Relaxed structures: Pnnm CuSe2(101) on P-3m1 Mg3Sb2(10-11)

3 cells of CuSe2(101) on 3 of Mg3Sb2(10-11), with [11-1] along [2-1-1-3]; the film is strained by +0.8% and −4.0% in the plane and +2.6% along its normal. The learned potential PET-MAD placed the film on the substrate, for up to three pairs of terminations. DFT then relaxed up to 6 Å on each side of the interface, with the rest of the substrate held and the rest of the film rigid, and the same atoms of each slab alone.

The interface (24 Cu, 63 Mg, 42 Sb and 48 Se atoms), relaxed in r2SCAN+rVV10:
177
Lattice="2.2795 8.2143 0 -13.6772 0 0 0 0 50.4" pbc="T T F"
Mg -9.121 1.534 7.625
Mg -4.562 1.534 7.625
Mg -0.003 1.534 7.625
Sb -11.401 3.074 7.994
Sb -6.842 3.074 7.994
Sb -2.283 3.074 7.994
Sb -11.401 7.112 8.636
Sb -6.842 7.112 8.636
Sb -2.283 7.112 8.636
Mg -9.119 5.121 8.679
Mg -4.56 5.121 8.679
Mg -0.001 5.121 8.679
Mg -11.402 0.375 9.474
Mg -6.842 0.375 9.474
Mg -2.283 0.375 9.474
Mg -11.396 3.335 10.825
Mg -6.837 3.335 10.825
Mg -2.277 3.335 10.825
Sb -9.12 4.881 11.551
Sb -4.561 4.881 11.551
Sb -0.001 4.881 11.551
Mg -11.394 6.996 11.759
Mg -6.835 6.996 11.759
Mg -2.276 6.996 11.759
Sb -11.398 0.794 12.257
Sb -6.839 0.794 12.257
Sb -2.28 0.794 12.257
Mg -9.118 2.308 12.928
Mg -4.559 2.308 12.928
Mg 0 2.308 12.928
Mg -9.118 5.255 14.315
Mg -4.559 5.255 14.315
Mg 0 5.255 14.315
Sb -11.398 6.769 14.985
Sb -6.839 6.769 14.985
Sb -2.28 6.769 14.985
Mg -11.398 0.623 15.352
Mg -6.839 0.623 15.352
Mg -2.28 0.623 15.352
Sb -9.118 2.692 15.719
Sb -4.559 2.692 15.719
Sb 0 2.692 15.719
Mg -11.398 4.206 16.39
Mg -6.839 4.206 16.39
Mg -2.28 4.206 16.39
Mg -11.398 7.153 17.777
Mg -6.839 7.153 17.777
Mg -2.28 7.153 17.777
Sb -11.398 0.453 18.448
Sb -6.839 0.453 18.448
Sb -2.28 0.453 18.448
Mg -9.118 2.521 18.815
Mg -4.559 2.521 18.815
Mg 0 2.521 18.815
Sb -11.398 4.589 19.182
Sb -6.839 4.589 19.182
Sb -2.28 4.589 19.182
Mg -9.118 6.104 19.852
Mg -4.559 6.104 19.852
Mg 0 6.104 19.852
Mg -11.398 0.836 21.239
Mg -6.839 0.836 21.239
Mg -2.28 0.836 21.239
Sb -9.118 2.35 21.91
Sb -4.559 2.35 21.91
Sb 0 2.35 21.91
Mg -11.398 4.419 22.277
Mg -6.839 4.419 22.277
Mg -2.28 4.419 22.277
Sb -9.118 6.487 22.644
Sb -4.559 6.487 22.644
Sb 0 6.487 22.644
Mg -11.398 8.002 23.315
Mg -6.839 8.002 23.315
Mg -2.28 8.002 23.315
Mg -9.118 2.734 24.701
Mg -4.559 2.734 24.701
Mg 0 2.734 24.701
Sb -6.861 4.257 25.319
Sb -2.275 4.263 25.318
Sb -11.406 4.267 25.357
Mg -4.592 6.298 25.724
Mg -9.129 6.287 26.004
Mg 0.005 6.31 25.988
Sb -9.11 0.173 26.093
Sb -4.563 0.161 26.073
Sb -0.002 0.155 26.088
Mg -2.295 1.677 26.702
Mg -11.401 1.677 26.754
Mg -6.829 1.69 26.802
Mg -6.839 4.723 28.139
Mg -2.253 4.76 28.131
Mg -11.451 4.656 28.208
Sb -4.596 6.31 28.673
Sb -9.161 6.139 29.013
Sb -0.023 6.196 29.007
Mg -0.035 0.01 29.3
Sb -2.213 2.172 29.421
Mg -6.909 8.134 29.389
Mg -2.322 8.181 29.356
Sb -11.4 1.997 29.502
Sb -6.668 2.18 29.533
Mg -9.082 3.499 30.112
Mg -4.459 3.821 30.272
Mg 0.086 3.593 30.512
Se 1.71 8.164 32.022
Se -6.481 7.648 32.136
Se -2.909 7.744 32.069
Se -3.552 2.211 32.333
Se -3.635 5.425 32.307
Se -11.868 4.831 32.374
Se -8.95 2.842 32.606
Se -0.037 2.148 32.853
Cu -0.631 7.967 32.898
Cu -7.076 0.979 33.023
Cu -11.319 2.497 33.01
Cu -10.312 6.631 32.999
Cu -5.98 5.358 33.066
Cu -1.931 3.843 33.194
Se -10.807 0.067 33.265
Se -8.416 4.986 33.447
Se -5.554 2.814 33.546
Se -0.208 5.523 33.46
Se -2.435 0.189 35.307
Se -7.824 0.822 35.411
Se -10.926 6.357 35.447
Se -10.82 2.884 35.465
Se -2.538 3.571 35.546
Se -5.46 5.697 35.458
Cu -10.287 0.464 35.879
Cu -9.11 4.64 35.938
Cu 0.356 5.982 35.932
Cu -4.994 3.252 35.968
Cu -0.814 1.862 36.078
Cu -3.858 7.385 36.122
Se -4.416 0.814 36.434
Se -12.691 0.158 36.504
Se -7.37 2.85 36.516
Se 0.882 3.553 36.526
Se -2.039 5.656 36.513
Se -7.45 6.342 36.573
Se -9.717 0.969 38.483
Se -1.492 1.676 38.483
Se -4.399 3.707 38.483
Se -9.85 4.414 38.483
Se 0.92 6.445 38.483
Se -4.531 7.152 38.483
Cu -3.843 1.319 39.098
Cu -8.078 2.657 39.095
Cu -12.201 4.057 39.098
Cu -2.759 5.395 39.095
Cu -6.882 6.795 39.098
Cu -11.117 8.133 39.095
Se -6.244 0.936 39.543
Se -11.71 1.633 39.548
Se -0.926 3.674 39.543
Se -6.391 4.372 39.548
Se -9.284 6.412 39.543
Se -1.072 7.11 39.548
Se -3.276 1.764 41.707
Se -8.751 2.45 41.675
Se -11.634 4.502 41.707
Se -3.432 5.188 41.675
Se -6.315 7.24 41.707
Se 1.887 7.926 41.675
Cu -6.817 0.713 41.939
Cu -11.187 1.999 41.944
Cu -1.498 3.451 41.939
Cu -5.868 4.737 41.944
Cu -9.856 6.189 41.939
Cu -0.549 7.475 41.944
Se 0.175 1.731 42.725
Se -8.183 4.469 42.725
Se -2.865 7.207 42.725
Se -5.302 2.435 42.757
Se 0.017 5.173 42.757
Se -8.342 7.912 42.757

The strained slab of Pnnm CuSe2(101) alone (24 Cu and 48 Se atoms), relaxed in r2SCAN+rVV10:
72
Lattice="2.2795 8.2143 0 -13.6772 0 0 0 0 24" pbc="T T F"
Se -0.669 0.013 6.831
Se -3.543 2.057 6.806
Se -9.027 2.75 6.832
Se -11.901 4.796 6.807
Se -3.708 5.489 6.831
Se -6.582 7.533 6.807
Cu -7.362 1.056 7.594
Cu -11.345 2.506 7.583
Cu -2.043 3.795 7.594
Cu -6.025 5.244 7.582
Cu -10.402 6.533 7.594
Cu -0.707 7.982 7.582
Se -0.099 2.042 7.864
Se -5.562 2.728 7.852
Se -8.457 4.78 7.864
Se -0.243 5.466 7.853
Se -3.139 7.518 7.864
Se -8.601 8.204 7.853
Se -2.469 0.117 9.98
Se -7.918 0.817 9.995
Se -10.828 2.856 9.98
Se -2.6 3.555 9.995
Se -5.509 5.593 9.98
Se -10.958 6.293 9.995
Cu -10.342 0.429 10.406
Cu -0.764 1.841 10.405
Cu -5.023 3.167 10.406
Cu -9.122 4.579 10.406
Cu 0.296 5.906 10.407
Cu -3.804 7.318 10.406
Se -12.707 0.091 11.044
Se -4.448 0.8 11.041
Se -7.388 2.829 11.044
Se 0.871 3.538 11.042
Se -2.069 5.567 11.044
Se -7.487 6.276 11.041
Se -9.729 0.939 12.973
Se -1.504 1.646 12.973
Se -4.41 3.677 12.973
Se -9.862 4.384 12.973
Se 0.908 6.415 12.973
Se -4.543 7.122 12.973
Cu -3.855 1.289 13.588
Cu -8.09 2.627 13.585
Cu -12.213 4.027 13.588
Cu -2.771 5.365 13.585
Cu -6.894 6.766 13.588
Cu -11.129 8.103 13.585
Se -6.256 0.906 14.033
Se -11.722 1.604 14.037
Se -0.938 3.644 14.033
Se -6.403 4.342 14.037
Se -9.296 6.382 14.033
Se -1.084 7.08 14.037
Se -3.288 1.735 16.197
Se -8.762 2.42 16.165
Se -11.646 4.473 16.197
Se -3.444 5.159 16.165
Se -6.327 7.211 16.197
Se 1.875 7.897 16.165
Cu -6.829 0.683 16.429
Cu -11.199 1.97 16.433
Cu -1.51 3.421 16.429
Cu -5.88 4.708 16.433
Cu -9.868 6.159 16.429
Cu -0.561 7.446 16.433
Se 0.163 1.701 17.215
Se -5.314 2.406 17.247
Se -8.195 4.439 17.215
Se 0.005 5.144 17.247
Se -2.877 7.178 17.215
Se -8.354 7.882 17.247
